Relaxed crystal structures

Zn3O2Se (P-62m), relaxed in r2SCAN+rVV10:
{"group": "P-62m", "cell": {"a": 5.626, "c": 3.564}, "sites": [["Zn", "3f", 0.3378, 0, 0], ["O", "2c", "1/3", "2/3", 0], ["Se", "1b", 0, 0, 0.5]]}

Zn3O2Se (Cmc21), relaxed in r2SCAN+rVV10:
{"group": "Cmc2_1", "cell": {"a": 10.467, "b": 5.934, "c": 5.603}, "sites": [["Se", "4a", 0, 0.1863, 0], ["O", "8b", 0.176, 0.338, 0.4964], ["Zn", "4a", 0, 0.225, 0.435], ["Zn", "8b", 0.1945, 0.3602, 0.848]]}

Zn3O2Se (P21), relaxed in r2SCAN+rVV10:
{"group": "P2_1", "cell": {"a": 5.645, "b": 5.294, "c": 36.666, "beta": 89.57}, "sites": [["Zn", "2a", 0.0841, 0.0059, 0.0215], ["O", "2a", 0.0847, 0.3801, 0.0218], ["Zn", "2a", 0.4136, 0.5057, 0.0216], ["O", "2a", 0.413, 0.8801, 0.0217], ["Zn", "2a", 0.5815, 0.0052, 0.0651], ["O", "2a", 0.5816, 0.3798, 0.065], ["Zn", "2a", 0.9106, 0.5061, 0.0649], ["O", "2a", 0.9103, 0.8801, 0.0646], ["Zn", "2a", 0.0793, 0.0059, 0.1079], ["O", "2a", 0.0779, 0.3803, 0.1083], ["Zn", "2a", 0.4069, 0.5056, 0.108], ["O", "2a", 0.4084, 0.8799, 0.1084], ["Zn", "2a", 0.5775, 0.0033, 0.152], ["O", "2a", 0.5716, 0.3789, 0.1518], ["Zn", "2a", 0.901, 0.5064, 0.1512], ["O", "2a", 0.9058, 0.8791, 0.1506], ["Zn", "2a", 0.0743, 0, 0.1953], ["O", "2a", 0.0621, 0.3747, 0.1952], ["Zn", "2a", 0.3877, 0.5079, 0.1934], ["O", "2a", 0.4051, 0.8804, 0.1958], ["Zn", "2a", 0.5908, 0.0081, 0.2377], ["O", "2a", 0.5415, 0.3771, 0.2385], ["Zn", "2a", 0.8727, 0.5065, 0.2361], ["O", "2a", 0.8965, 0.8607, 0.2346], ["Zn", "2a", 0.3487, 0.5082, 0.2774], ["Se", "2a", -0.008, 0.3277, 0.2985], ["Se", "2a", 0.5149, 0.8764, 0.3024], ["Zn", "2a", 0.2505, 0.1045, 0.3422], ["Zn", "2a", 0.7834, 0.6167, 0.3386], ["Se", "2a", 0.5095, 0.3713, 0.3788], ["Se", "2a", 0.0034, 0.8619, 0.3821], ["Zn", "2a", 0.2611, 0.6112, 0.4204], ["Zn", "2a", 0.745, 0.1196, 0.4201], ["Se", "2a", 0.0023, 0.3633, 0.4597], ["Se", "2a", 0.5017, 0.8659, 0.4606], ["Zn", "2a", 0.2459, 0.1144, 0.5002]]}

Zn3O2Se (P3), relaxed in r2SCAN+rVV10:
{"group": "P3", "cell": {"a": 6.605, "c": 28.454}, "sites": [["O", "1a", 0, 0, 0.003], ["O", "3d", 0.5319, -0.0012, -0.0033], ["Zn", "1b", "1/3", "2/3", 0.0157], ["Zn", "3d", 0.8022, 0.6695, 0.0161], ["O", "1b", "1/3", "2/3", 0.0858], ["O", "3d", 0.8217, 0.6631, 0.0865], ["Zn", "1a", 0, 0, 0.102], ["Zn", "3d", 0.51, 0, 0.1045], ["O", "1a", 0, 0, 0.1733], ["O", "3d", 0.5025, -0.0001, 0.1748], ["Zn", "1b", "1/3", "2/3", 0.1924], ["Zn", "3d", 0.8318, 0.6686, 0.1921], ["O", "1b", "1/3", "2/3", 0.2627], ["O", "3d", 0.8349, 0.6677, 0.2628], ["Zn", "1a", 0, 0, 0.2813], ["Zn", "3d", 0.4985, -0.0005, 0.2802], ["O", "1a", 0, 0, 0.3523], ["O", "3d", 0.493, -0.0015, 0.3507], ["Zn", "1b", "1/3", "2/3", 0.37], ["Zn", "3d", 0.838, 0.6626, 0.3684], ["O", "1b", "1/3", "2/3", 0.4405], ["O", "3d", 0.8522, 0.6643, 0.439], ["Zn", "1a", 0, 0, 0.451], ["Zn", "3d", 0.4814, -0.0013, 0.4602], ["Se", "3d", 0.3324, -0.0021, 0.5419], ["Zn", "3d", 0.6633, 0.0012, 0.5767], ["Se", "3d", 0.6662, 0.0004, 0.6613], ["Zn", "1a", 0, 0, 0.6934], ["Zn", "1b", "1/3", "2/3", 0.6948], ["Zn", "1c", "2/3", "1/3", 0.6951], ["Se", "1a", 0, 0, 0.7776], ["Se", "1b", "1/3", "2/3", 0.7798], ["Se", "1c", "2/3", "1/3", 0.7799], ["Zn", "3d", 0.3298, -0.0001, 0.8123], ["Se", "3d", 0.319, 0.0023, 0.8968], ["Zn", "3d", 0.6433, -0.0052, 0.9307]]}

Zn3O2Se (P61), relaxed in r2SCAN+rVV10:
{"group": "P6_1", "cell": {"a": 5.99, "c": 16.862}, "sites": [["Se", "6a", 0.3492, 0.0014, 0], ["O", "6a", -0.0079, 0.3221, 0.0097], ["O", "6a", 0.6732, 0.6828, -0.0004], ["Zn", "6a", 0.3414, -0.0501, 0.1396], ["Zn", "6a", -0.0552, 0.3289, 0.1322], ["Zn", "6a", 0.7177, 0.7298, 0.1178]]}

Zn3O2Se (Pca21), relaxed in r2SCAN+rVV10:
{"group": "Pca2_1", "cell": {"a": 5.782, "b": 10.907, "c": 5.509}, "sites": [["Se", "4a", 0.4622, 0.1028, 0], ["Zn", "4a", 0.4517, 0.1245, 0.4369], ["O", "4a", 0.5796, 0.2904, 0.4985], ["Zn", "4a", 0.6061, 0.2966, 0.8556], ["O", "4a", 0.4177, 0.4318, -0.0112], ["Zn", "4a", 0.4011, 0.4257, 0.3526]]}

Zn3O2Se (P42/mnm), relaxed in r2SCAN+rVV10:
{"group": "P4_2/mnm", "cell": {"a": 5.905, "c": 10.515}, "sites": [["Zn", "4f", 0.2704, 0.2704, 0], ["Se", "4g", 0.3035, -0.3035, 0], ["Zn", "8j", 0.3366, 0.3366, 0.3041], ["O", "8j", 0.1761, 0.1761, 0.1725]]}

Zn3O2Se (P1), relaxed in r2SCAN+rVV10:
{"group": "P1", "cell": {"a": 5.62, "b": 5.308, "c": 39.932, "alpha": 88.7, "beta": 92.09, "gamma": 89.05}, "sites": [["Zn", "1a", 0.089, 0.003, 0.02], ["O", "1a", 0.0914, 0.3761, 0.0205], ["Zn", "1a", 0.4192, 0.5031, 0.0202], ["O", "1a", 0.4206, 0.8761, 0.0195], ["Zn", "1a", 0.5994, 0.9955, 0.0594], ["O", "1a", 0.6012, 0.3685, 0.0599], ["Zn", "1a", 0.9293, 0.4957, 0.0604], ["O", "1a", 0.9309, 0.8688, 0.0597], ["Zn", "1a", 0.1088, 0.9885, 0.0997], ["O", "1a", 0.1084, 0.362, 0.1006], ["Zn", "1a", 0.4363, 0.4887, 0.0993], ["O", "1a", 0.44, 0.8612, 0.0989], ["Zn", "1a", 0.6208, 0.9797, 0.1386], ["O", "1a", 0.6154, 0.3535, 0.1395], ["Zn", "1a", 0.9444, 0.4812, 0.1406], ["O", "1a", 0.9515, 0.8533, 0.1391], ["Zn", "1a", 0.1287, 0.9671, 0.1805], ["O", "1a", 0.1143, 0.3421, 0.1818], ["Zn", "1a", 0.439, 0.477, 0.1773], ["O", "1a", 0.4609, 0.8476, 0.1782], ["Zn", "1a", 0.6567, 0.9709, 0.2164], ["O", "1a", 0.6008, 0.3411, 0.2193], ["Zn", "1a", 0.9295, 0.4641, 0.2202], ["O", "1a", 0.9695, 0.8203, 0.2172], ["Zn", "1a", 0.3788, 0.477, 0.2505], ["O", "1a", 0.0836, 0.3626, 0.2688], ["Se", "1a", 0.5477, 0.8434, 0.2715], ["Zn", "1a", 0.2573, 0.1108, 0.2991], ["Zn", "1a", 0.8673, 0.5597, 0.2973], ["Se", "1a", 0.5774, 0.3298, 0.3329], ["Se", "1a", 0.0696, 0.8294, 0.3367], ["Zn", "1a", 0.3517, 0.5779, 0.3712], ["Zn", "1a", 0.8185, 0.074, 0.3723], ["Se", "1a", 0.0953, 0.3203, 0.4065], ["Se", "1a", 0.5932, 0.8178, 0.4095], ["Zn", "1a", 0.347, 0.0666, 0.4451], ["Zn", "1a", 0.8605, 0.5582, 0.445], ["Se", "1a", 0.6132, 0.3063, 0.4811], ["Se", "1a", 0.1134, 0.8057, 0.4815], ["Zn", "1a", 0.3752, 0.5505, 0.5185], ["Zn", "1a", 0.8709, 0.0486, 0.5183], ["Se", "1a", 0.1317, 0.2927, 0.5544], ["Se", "1a", 0.6333, 0.7937, 0.5549], ["Zn", "1a", 0.3918, 0.039, 0.5917], ["Zn", "1a", 0.8923, 0.5341, 0.5918], ["Se", "1a", 0.6469, 0.2847, 0.6283], ["Se", "1a", 0.1555, 0.7767, 0.6277], ["Zn", "1a", 0.4112, 0.5293, 0.6668], ["Zn", "1a", 0.9119, 0.0227, 0.6634], ["Se", "1a", 0.1637, 0.2607, 0.7007], ["Se", "1a", 0.6847, 0.771, 0.7019], ["Zn", "1a", 0.8907, 0.4575, 0.7383], ["Zn", "1a", 0.4631, 0.0419, 0.7366], ["O", "1a", 0.6228, 0.3092, 0.7576], ["Zn", "1a", 0.0606, 0.0613, 0.7874], ["O", "1a", 0.0733, 0.4212, 0.7822], ["Zn", "1a", 0.4083, 0.5255, 0.7807], ["O", "1a", 0.3574, 0.8919, 0.7797], ["Zn", "1a", 0.5461, 0.0411, 0.8185], ["O", "1a", 0.5607, 0.408, 0.8244], ["Zn", "1a", 0.8847, 0.5317, 0.8205], ["O", "1a", 0.8753, 0.9057, 0.8205], ["Zn", "1a", 0.0539, 0.03, 0.8616], ["O", "1a", 0.0597, 0.4024, 0.8613], ["Zn", "1a", 0.3861, 0.5344, 0.8616], ["O", "1a", 0.3852, 0.9079, 0.8592], ["Zn", "1a", 0.5593, 0.0255, 0.8998], ["O", "1a", 0.5651, 0.3971, 0.9016], ["Zn", "1a", 0.892, 0.5221, 0.9007], ["O", "1a", 0.8916, 0.8961, 0.9004], ["Zn", "1a", 0.0697, 0.0171, 0.9405], ["O", "1a", 0.073, 0.3899, 0.9408], ["Zn", "1a", 0.4005, 0.5177, 0.9409], ["O", "1a", 0.4015, 0.8911, 0.9397], ["Zn", "1a", 0.579, 0.0101, 0.9798], ["O", "1a", 0.5824, 0.3828, 0.9806], ["Zn", "1a", 0.9101, 0.5097, 0.9805], ["O", "1a", 0.9109, 0.883, 0.9801]]}

Zn3O2Se (Cc), relaxed in r2SCAN+rVV10:
{"group": "Cc", "cell": {"a": 5.964, "b": 10.421, "c": 5.936, "beta": 108.9}, "sites": [["Se", "4a", 0, 0.0897, 0], ["O", "4a", 0.0011, 0.4178, -0.0071], ["O", "4a", 0.0007, 0.7374, -0.0102], ["Zn", "4a", 0.4261, 0.0783, 0.1369], ["Zn", "4a", 0.3435, 0.3842, 0.0808], ["Zn", "4a", 0.351, 0.7793, 0.1299]]}

Zn3O2Se (P21), no spin, relaxed in r2SCAN+rVV10:
{"group": "P2_1", "cell": {"a": 5.663, "b": 5.306, "c": 18.498, "beta": 97.94}, "sites": [["Zn", "2a", 0.6082, 0.0033, 0.0446], ["O", "2a", 0.5997, 0.3783, 0.0433], ["Zn", "2a", 0.928, 0.507, 0.0431], ["O", "2a", 0.9338, 0.8792, 0.0412], ["Zn", "2a", 0.1441, 0.0008, 0.1308], ["O", "2a", 0.1321, 0.3744, 0.131], ["Zn", "2a", 0.4543, 0.5076, 0.1263], ["O", "2a", 0.474, 0.8797, 0.1315], ["Zn", "2a", 0.6997, 0.008, 0.2154], ["O", "2a", 0.6521, 0.3765, 0.2162], ["Zn", "2a", 0.9797, 0.5073, 0.2121], ["O", "2a", 0.0013, 0.8609, 0.2089], ["Zn", "2a", 0.498, 0.5061, 0.2944], ["Se", "2a", 0.1596, 0.332, 0.3367], ["Se", "2a", 0.6838, 0.8755, 0.3447], ["Zn", "2a", 0.4525, 0.1008, 0.4237], ["Zn", "2a", 0.9954, 0.6247, 0.417], ["Se", "2a", 0.7531, 0.3693, 0.4935]]}

Zn3O2Se (P21/c), relaxed in r2SCAN+rVV10:
{"group": "P2_1/c", "cell": {"a": 6.334, "b": 10.776, "c": 10.474, "beta": 90.43}, "sites": [["Zn", "4e", 0.024, 0.14, 0.2502], ["Zn", "4e", 0.0466, 0.6432, 0.5767], ["Zn", "4e", 0.2334, 0.623, 0.863], ["Zn", "4e", 0.2722, 0.0979, 0.6911], ["Zn", "4e", 0.4318, 0.6451, 0.3875], ["Zn", "4e", 0.4429, 0.6875, 0.1324], ["O", "4e", 0.0067, 0.177, 0.7452], ["O", "4e", 0.2589, 0.7468, 0.5002], ["O", "4e", 0.264, 0.5753, 0.2448], ["O", "4e", 0.482, 0.6961, 0.7766], ["Se", "4e", 0.2266, 0.0664, 0.066], ["Se", "4e", 0.2398, 0.0869, 0.4419]]}
